Relaxed structures: Hf3NbAl2

Films of Hf3NbAl2 were cut with (10-10) or (11-20) faces. Each has the bulk's composition, and bare surfaces. The in-plane lattice was held at the bulk's, and all atoms relaxed.

Hf3NbAl2 (P-3m1), relaxed in r2SCAN+D3(BJ):
{"group": "P-3m1", "cell": {"a": 4.773, "c": 5.71}, "sites": [["Al", "2d", "1/3", "2/3", 0.7692], ["Hf", "1a", 0, 0, 0], ["Hf", "2d", "1/3", "2/3", 0.2802], ["Nb", "1b", 0, 0, 0.5]]}

The (10-10) surface of Hf3NbAl2 (P-3m1), 8.3 Å film, relaxed in r2SCAN:
12
Lattice="4.7955 0 0 0 5.7385 0 0 0 19.8763" pbc="T T F"
Hf 0 1.929 6.552
Al 0 4.797 6.59
Hf 2.398 0.122 7.783
Nb 2.398 2.898 7.916
Hf 0 3.943 9.25
Al 0 1.146 9.256
Hf 2.398 1.795 10.626
Al 2.398 4.593 10.621
Nb 0 2.84 11.961
Hf 0 5.617 12.093
Al 2.398 0.941 13.286
Hf 2.398 3.81 13.324

The (10-10) surface of Hf3NbAl2 (P-3m1), 8.3 Å film, relaxed in PBEsol:
12
Lattice="4.764 0 0 0 5.689 0 0 0 19.8763" pbc="T T F"
Hf 0 1.91 6.601
Al 0 4.75 6.584
Hf 2.382 0.118 7.789
Nb 2.382 2.875 7.943
Hf 0 3.908 9.244
Al 0 1.122 9.28
Hf 2.382 1.781 10.632
Al 2.382 4.567 10.596
Nb 0 2.814 11.934
Hf 0 5.571 12.087
Al 2.382 0.939 13.292
Hf 2.382 3.779 13.275

The (10-10) surface of Hf3NbAl2 (P-3m1), 8.3 Å film, relaxed in r2SCAN+D3(BJ):
12
Lattice="4.773 0 0 0 5.7096 0 0 0 19.8763" pbc="T T F"
Hf 0 1.909 6.546
Al 0 4.761 6.586
Hf 2.386 0.115 7.784
Nb 2.386 2.881 7.92
Hf 0 3.933 9.25
Al 0 1.146 9.252
Hf 2.386 1.777 10.627
Al 2.386 4.564 10.624
Nb 0 2.829 11.957
Hf 0 5.595 12.093
Al 2.386 0.949 13.29
Hf 2.386 3.8 13.33

The (11-20) surface of Hf3NbAl2 (P-3m1), 9.5 Å film, relaxed in r2SCAN:
24
Lattice="5.7385 0 0 0 8.3061 0 0 0 20.146" pbc="T T F"
Al 1.311 1.488 6.409
Al 4.428 6.818 6.409
Hf 4.138 1.345 6.506
Hf 1.601 6.961 6.506
Hf 0 4.153 6.562
Nb 2.869 4.153 6.677
Hf 0 0 8.83
Nb 2.869 0 8.77
Hf 1.608 2.767 8.884
Al 4.416 2.769 8.874
Al 1.323 5.537 8.874
Hf 4.131 5.539 8.884
Al 1.323 1.384 11.272
Hf 4.131 1.386 11.262
Hf 0 4.153 11.317
Hf 1.608 6.92 11.262
Al 4.416 6.922 11.272
Nb 2.869 4.153 11.376
Nb 2.869 0 13.469
Hf 0 0 13.584
Hf 1.601 2.808 13.64
Hf 4.138 5.498 13.64
Al 4.428 2.665 13.737
Al 1.311 5.641 13.737

The (11-20) surface of Hf3NbAl2 (P-3m1), 9.5 Å film, relaxed in PBEsol:
24
Lattice="5.689 0 0 0 8.2515 0 0 0 20.146" pbc="T T F"
Al 1.279 1.467 6.415
Al 4.41 6.784 6.415
Hf 4.083 1.352 6.549
Hf 1.606 6.899 6.549
Hf 0 4.126 6.582
Nb 2.845 4.126 6.712
Hf 0 0 8.833
Nb 2.845 0 8.785
Hf 1.592 2.743 8.878
Al 4.381 2.756 8.898
Al 1.308 5.495 8.898
Hf 4.097 5.509 8.878
Al 1.308 1.37 11.248
Al 4.381 6.882 11.248
Hf 4.097 1.383 11.268
Hf 0 4.126 11.313
Hf 1.592 6.868 11.268
Nb 2.845 4.126 11.361
Nb 2.845 0 13.434
Hf 0 0 13.564
Hf 1.606 2.773 13.597
Hf 4.083 5.478 13.597
Al 4.41 2.659 13.731
Al 1.279 5.593 13.731

The (11-20) surface of Hf3NbAl2 (P-3m1), 9.5 Å film, relaxed in r2SCAN+D3(BJ):
24
Lattice="5.7096 0 0 0 8.267 0 0 0 20.146" pbc="T T F"
Al 1.304 1.479 6.413
Al 4.406 6.788 6.413
Hf 4.118 1.342 6.51
Hf 1.592 6.925 6.51
Hf 0 4.134 6.562
Nb 2.855 4.134 6.679
Hf 0 0 8.835
Nb 2.855 0 8.775
Hf 1.593 2.751 8.886
Al 4.39 2.756 8.877
Al 1.32 5.511 8.877
Hf 4.117 5.516 8.886
Al 1.32 1.377 11.269
Hf 4.117 1.382 11.26
Hf 0 4.134 11.311
Hf 1.593 6.885 11.26
Al 4.39 6.89 11.269
Nb 2.855 4.134 11.371
Nb 2.855 0 13.467
Hf 0 0 13.584
Hf 1.592 2.791 13.636
Hf 4.118 5.476 13.636
Al 4.406 2.654 13.733
Al 1.304 5.613 13.733
